Relaxed point defects in MgCdSn2As4 (I-4)

Each is one defect in a periodic cell, named by the atoms that it adds and removes. Nearby atoms may have rearranged, and its site needn't be the most stable one. Unless it was free, the lattice is the bulk crystal's, which may come from another functional.

Zn in place of one Cd atom (As24Cd5Mg6Sn12Zn, charge +2), loosely relaxed in r2SCAN+rVV10:
48
Lattice="3.0468 -9.1404 -5.9543 3.0468 9.1404 -5.9543 9.1404 -3.0468 5.9543" pbc="T T T"
Zn 5.533 3.036 -8.96
Cd 6.104 -3.025 -8.947
As 7.718 2.203 -8.131
As 10.475 -1.383 -7.46
As 4.467 4.593 -7.501
As 7.611 -4.535 -7.387
As 4.495 -1.617 -7.357
Sn 6.253 -6.24 -5.965
Sn 12.112 0.002 -5.976
Sn 6.038 6.078 -5.976
Mg 9.116 -2.997 -5.94
Mg 3.045 -3.305 -5.732
Sn 5.796 -0.142 -5.697
As 7.851 -7.714 -4.579
As 10.574 1.557 -4.567
As 10.655 -4.521 -4.503
As 13.643 -1.553 -4.494
As 7.555 4.561 -4.507
As 4.553 7.669 -4.525
As 7.548 -1.582 -4.426
As 4.524 1.661 -4.421
As 4.732 -5.087 -4.041
Sn 6.11 -8.989 -3.176
Cd 9.232 -6.116 -2.964
Cd 3.065 -0.087 -2.962
Cd 9.146 0.007 -2.978
Sn 12.052 3.084 -3.007
Cd 9.019 6.179 -2.991
Sn 12.146 -3.083 -2.936
Sn 6.121 3.097 -2.899
Sn 6.139 -3.139 -2.821
As 10.703 -1.514 -1.465
As 1.572 1.515 -1.493
As 7.638 1.554 -1.478
As 10.609 4.643 -1.498
As 10.731 -7.681 -1.422
As 7.76 -4.563 -1.409
As 4.61 -1.58 -1.44
Mg 6.062 -5.998 -0.093
Mg 6.259 -0.115 -0.061
Mg 12.13 0.067 -0.006
Sn 9.14 3.091 -0.002
Sn 9.262 -3.053 0.057
As 10.702 -4.684 1.507
As 7.707 -1.561 1.509
As 10.639 1.553 1.476
Sn 9.183 -0.002 2.984
Mg 9.133 -3.023 5.918

Zn in place of one Cd atom (As64Cd15Mg16Sn32Zn), relaxed in r2SCAN+rVV10:
128
Lattice="0 -12.1871 -11.9087 -12.1871 0 -11.9087 12.1871 0 -11.9087" pbc="T T T"
Sn -3.013 -12.154 -32.744
As 1.453 -10.591 -31.324
Sn 0.001 -12.156 -29.788
Mg 3.025 -9.16 -29.797
Sn 0.002 -6.127 -29.788
As -1.523 -10.639 -28.299
As 4.58 -10.643 -28.302
As 1.526 -7.645 -28.299
Sn -0.001 -9.141 -26.8
Cd -3.052 -6.092 -26.779
Cd 3.048 -6.095 -26.784
As 7.615 -10.65 -25.274
As -4.594 -10.647 -25.283
As 1.5 -10.649 -25.285
As -1.5 -7.631 -25.284
As 4.595 -7.633 -25.283
As 1.503 -4.556 -25.284
Mg 12.173 -12.166 -23.799
Sn -3.045 -9.14 -23.815
Sn 3.048 -9.142 -23.815
Mg 0.002 -6.094 -23.82
Sn -3.041 -3.044 -23.813
As -7.63 -10.685 -22.355
As 7.633 -7.601 -22.355
As 1.526 -1.5 -22.351
As -1.53 -10.685 -22.349
As 4.564 -10.686 -22.348
As 10.736 -10.598 -22.266
As -4.562 -7.597 -22.347
As 1.532 -7.598 -22.347
As -1.528 -4.59 -22.344
As 4.566 -4.59 -22.345
Sn -9.175 -12.152 -20.851
Cd -6.1 -9.14 -20.834
Cd -0.001 -9.14 -20.83
Cd 6.099 -9.141 -20.834
Sn -9.175 -6.125 -20.835
Sn -3.047 -6.093 -20.845
Sn 3.048 -6.095 -20.847
Cd 0.001 -3.043 -20.826
Cd 6.095 -3.048 -20.817
As 10.738 -7.692 -19.417
As -4.55 -10.678 -19.335
As 1.546 -10.678 -19.331
As 7.644 -10.67 -19.325
As -7.645 -7.61 -19.326
As -1.546 -7.601 -19.331
As 4.552 -7.603 -19.335
As -4.553 -4.585 -19.336
As 1.548 -4.586 -19.331
As 7.665 -4.614 -19.339
As -1.543 -1.503 -19.323
As 4.526 -1.482 -19.339
Mg -3.046 -9.142 -17.871
Mg 3.051 -9.141 -17.871
Mg 9.166 -9.123 -17.888
Sn -6.099 -6.095 -17.863
Sn 0.003 -6.096 -17.862
Sn 6.098 -6.097 -17.863
Mg -3.048 -3.049 -17.871
Mg 3.048 -3.042 -17.872
Sn -6.088 0 -17.862
As -1.516 -10.644 -16.395
As 4.577 -10.646 -16.394
As -4.577 -7.638 -16.397
As 1.52 -7.64 -16.396
As 7.611 -7.64 -16.393
As -7.611 -4.55 -16.393
As 10.671 -4.57 -16.406
As -1.514 -4.549 -16.397
As 4.582 -4.547 -16.399
As -4.576 -1.546 -16.394
As 1.519 -1.526 -16.407
As 7.611 -1.548 -16.399
Sn -6.086 -9.139 -14.885
Sn 0 -9.141 -14.893
Sn 6.085 -9.142 -14.884
Cd -3.049 -6.092 -14.88
Cd 3.046 -6.089 -14.88
Sn -6.094 -3.047 -14.893
Sn -0.002 -3.038 -14.899
Sn 6.095 -3.046 -14.891
Cd -9.141 -0.003 -14.877
Cd -3.05 0 -14.875
Cd 3.052 0.001 -14.872
Cd 9.143 -0.005 -14.879
As 1.495 -10.657 -13.381
As -1.495 -7.624 -13.383
As 4.573 -7.63 -13.365
As -4.593 -4.555 -13.38
As 1.499 -4.554 -13.378
As 7.592 -4.551 -13.369
As -7.594 -1.54 -13.378
As -1.503 -1.538 -13.376
As 4.597 -1.54 -13.371
As 10.691 -1.538 -13.376
Sn -3.015 -9.141 -11.892
Sn 3.019 -9.144 -11.892
Mg -6.09 -6.094 -11.913
Mg 0.02 -6.119 -11.894
Mg 6.088 -6.095 -11.91
Sn -3.046 -3.053 -11.907
Sn -9.138 -3.045 -11.905
Sn 3.046 -3.049 -11.906
Mg -6.093 -0.004 -11.913
Mg 0.002 -0.002 -11.913
Mg 6.104 0.001 -11.91
As 1.454 -7.685 -10.359
As -1.522 -4.598 -10.445
As 4.536 -4.615 -10.432
As -4.563 -1.508 -10.436
As 1.53 -1.505 -10.436
As 7.653 -1.48 -10.432
Zn 0.003 -9.141 -8.934
Sn -3.011 -6.132 -8.943
Cd -0.003 -3.05 -8.92
Cd 6.093 -3.046 -8.936
Sn -3.048 0.001 -8.939
Sn 3.046 0 -8.937
As 1.541 -4.589 -7.415
As -1.548 -1.506 -7.424
As 4.552 -1.507 -7.426
Mg -3.043 -3.055 -5.964
Mg 3.05 -3.048 -5.963
Sn -6.093 0.001 -5.955
Sn 0 0 -5.954
As 1.516 -1.547 -4.489
Sn 0.002 -3.056 -2.989
